Relaxed crystal structures

CsRhF6 (R-3), relaxed in r2SCAN:
{"group": "R-3", "cell": {"a": 7.811, "c": 7.909}, "sites": [["Rh", "3a", 0, 0, 0], ["Cs", "3b", 0, 0, 0.5], ["F", "18f", 0.1687, 0.2149, 0.1356]]}

RhF6 (Im-3m), relaxed in r2SCAN:
{"group": "Im-3m", "cell": {"a": 6.375}, "sites": [["Rh", "2a", 0, 0, 0], ["F", "12e", 0.2868, 0, 0]]}

RhF6 (R-3), relaxed in r2SCAN:
{"group": "R-3", "cell": {"a": 4.961, "c": 13.709}, "sites": [["Rh", "3b", 0, 0, 0.5], ["F", "18f", -0.0039, 0.2993, 0.4229]]}

RhF7 (Fmm2), relaxed in r2SCAN:
{"group": "Fmm2", "cell": {"a": 6.298, "b": 8.528, "c": 8.716}, "sites": [["Rh", "4a", 0, 0, 0], ["F", "4a", 0, 0, 0.2152], ["F", "8d", 0.2906, 0, 0.0008], ["F", "8c", 0, 0.2094, 0.066], ["F", "8c", 0, 0.1292, -0.1741]]}
